Relaxed structures from a DFT study of these cases:
- bulk polar (Pca21) ZrO2; stress-free
- bulk CsCl-type RhAl; stress-free
- a shorted capacitor of polar (Pca21) ZrO2 (001) between RhAl(110) electrodes; 8 cation planes thick, CsCl-type RhAl strained to fit the film, abrupt single-domain model

They can include metastable forms, forms that only their symmetry keeps from distorting, and reference structures, such as a clean host or a free molecule. Many lattices were held, and may come from another functional. Learned potentials proposed many of the starting structures, and made any amorphous part.

A periodic stack of film and electrode (30 Al, 96 O, 30 Rh and 48 Zr atoms), relaxed in r2SCAN+rVV10 with its third lattice vector free:
204
Lattice="5.2694 0 0 0 15.1772 0 0.8967 -4.7233 31.2533" pbc="T T T"
Zr 4.958 5.047 0.034
Zr 2.586 2.533 0.146
Zr 5.201 14.995 0.122
O 3.44 11.09 0.494
O 0.849 11.766 0.638
O 0.776 1.605 0.672
O 0.832 6.591 0.702
O 3.465 0.871 0.777
O 3.41 6.012 0.919
O 4.086 8.654 0.973
O 1.422 4.008 1.117
O 1.474 9.064 1.198
O 4.075 3.587 1.297
O 4.076 13.671 1.345
O 1.467 14.108 1.306
Zr 0.187 7.658 2.438
Zr 2.845 10.032 2.406
Zr 0.21 2.58 2.532
Zr 2.89 -0.128 2.631
Zr 2.804 4.956 2.596
Zr 0.262 12.691 2.569
O 4.653 10.978 3.118
O 4.668 0.858 3.243
O 2.024 1.632 3.171
O 1.908 6.651 3.243
O 2.033 11.716 3.2
O 4.589 5.97 3.261
O 3.872 8.645 3.651
O 1.25 9.022 3.725
O 3.902 3.568 3.804
O 1.247 3.954 3.762
O 3.963 13.661 3.85
O 1.319 14.087 3.831
Zr 2.501 7.662 5.021
Zr 5.157 9.999 5.015
Zr 5.167 -0.131 5.127
Zr 2.521 2.588 5.086
Zr 5.137 4.967 5.075
Zr 2.529 12.701 5.111
O 3.36 0.846 5.724
O 0.734 1.61 5.73
O 3.355 5.936 5.729
O 3.382 10.979 5.713
O 0.726 11.726 5.708
O 0.745 6.671 5.753
O 4.078 3.567 6.327
O 1.447 3.971 6.311
O 4.09 8.623 6.261
O 1.45 9.042 6.288
O 4.078 13.674 6.371
O 1.447 14.079 6.363
Zr 2.853 -0.119 7.643
Zr 5.476 2.594 7.608
Zr 2.837 4.954 7.603
Zr 5.482 7.654 7.584
Zr 2.852 9.999 7.582
Zr 0.219 12.704 7.635
O 2.008 1.624 8.24
O 4.632 5.926 8.243
O 4.646 0.847 8.251
O 1.99 6.682 8.261
O 4.636 10.975 8.256
O 2.012 11.731 8.252
O 1.278 3.975 8.849
O 3.915 8.624 8.836
O 1.284 9.039 8.848
O 1.292 -1.09 8.897
O 3.912 3.565 8.855
O 3.932 13.671 8.898
Zr 2.511 2.58 10.133
Zr 5.143 4.946 10.128
Zr 2.507 7.659 10.128
Zr 5.151 10.007 10.132
Zr 5.142 -0.125 10.176
Zr 2.515 12.715 10.169
O 3.331 0.821 10.748
O 0.7 1.635 10.741
O 3.336 5.905 10.739
O 0.715 6.69 10.777
O 3.359 10.97 10.782
O 0.724 11.742 10.79
O 4.063 -1.523 11.444
O 1.436 -1.081 11.44
O 4.068 3.553 11.386
O 1.42 3.969 11.374
O 4.076 8.623 11.388
O 1.442 9.044 11.406
Zr 2.822 4.937 12.617
Zr 2.87 -0.118 12.704
Zr 5.477 2.556 12.664
Zr 5.491 7.679 12.663
Zr 2.862 10.031 12.673
Zr 5.512 12.719 12.705
O 4.709 0.747 13.171
O 2.062 1.673 13.186
O 4.635 5.906 13.21
O 2.022 6.712 13.267
O 4.689 10.951 13.283
O 2.055 11.792 13.291
O 3.898 3.557 13.908
O 1.295 3.994 13.899
O 3.939 8.627 13.937
O 3.987 -1.539 14.021
O 1.336 -1.059 14.006
O 1.306 9.08 13.963
Zr 5.092 4.971 15.073
Zr 5.138 -0.135 15.217
Zr 2.447 2.579 15.166
Zr 2.489 7.672 15.16
Zr 5.14 10.045 15.207
Zr 2.521 12.743 15.257
O 0.547 1.756 15.431
O 3.272 0.732 15.524
O 0.619 6.783 15.63
O 3.315 10.943 15.702
O 0.692 11.834 15.744
O 3.312 5.915 15.766
O 4.024 3.596 16.425
O 1.262 4.142 16.436
O 3.983 8.597 16.476
O 1.397 -1.025 16.616
O 1.376 9.048 16.591
O 3.97 -1.503 16.683
O 2.177 2.049 17.435
Zr 5.458 2.61 17.509
Zr 2.819 0.15 17.617
Zr 2.806 4.843 17.644
Zr 5.429 7.55 17.568
Zr 5.515 -2.482 17.748
Zr 2.927 9.975 17.707
O 4.862 0.728 17.886
O 4.699 10.898 18.035
O 1.668 6.41 18.065
O 1.989 11.656 18.223
O 4.241 6.105 18.349
Al 5.249 0.859 19.861
Rh 4.682 3.437 20.079
Al 3.938 6.256 20.134
Al 1.957 11.385 20.097
Al 2.055 3.533 20.238
Rh 1.365 6.218 20.18
Rh 2.928 8.831 20.22
Rh 4.576 11.3 20.225
Rh 1.04 -1.39 20.281
Al 3.678 -1.424 20.292
Rh 2.703 0.971 20.298
Al 5.564 8.813 20.275
Al 5.579 4.874 22.109
Al 3.783 2.338 22.19
Rh 2.966 4.912 22.208
Rh 4.708 7.429 22.241
Al 2.071 7.452 22.217
Rh 2.874 -2.702 22.316
Al 5.5 -2.69 22.269
Al 1.975 -0.175 22.31
Rh 4.63 -0.142 22.318
Rh 1.123 2.364 22.27
Rh 1.148 10.006 22.291
Al 3.79 10.006 22.257
Al 2.031 3.642 24.24
Rh 1.126 -1.424 24.332
Al 3.764 -1.424 24.348
Rh 2.891 1.108 24.322
Al 5.533 1.114 24.325
Rh 4.661 3.645 24.253
Rh 1.155 6.153 24.254
Al 3.793 6.158 24.268
Rh 2.913 8.715 24.28
Al 5.557 8.72 24.318
Al 2.016 11.222 24.376
Rh 4.658 11.231 24.365
Rh 1.146 2.417 26.319
Al 3.788 2.388 26.322
Rh 2.896 4.895 26.288
Al 5.517 4.908 26.333
Al 1.996 7.388 26.3
Rh 4.629 7.423 26.286
Rh 2.878 -2.674 26.38
Al 5.552 -2.638 26.412
Al 2.042 -0.162 26.425
Rh 4.672 -0.146 26.381
Rh 1.184 9.932 26.413
Al 3.801 9.955 26.431
Rh 4.903 -3.913 28.317
Rh 2.885 1.225 28.335
Al 5.659 1.178 28.341
Rh 4.556 3.682 28.315
Rh 1.088 6.149 28.317
Rh 2.896 8.459 28.294
Al 1.983 3.725 28.407
Rh 1.134 -1.328 28.459
Al 3.734 -1.327 28.489
Al 3.774 6.089 28.454
Al 5.528 8.51 28.467
Al 2.142 -4.154 28.626
O 3.144 -2.856 29.446
O 4.801 1.813 29.799
O 4.641 -0.939 30.038
O 2.34 9.762 30
O 5.047 8.989 30.107
O 1.812 3.802 30.154
Zr 3.409 2.865 31.125
Zr 6.144 5.392 31.143
Zr 3.469 8.146 31.21
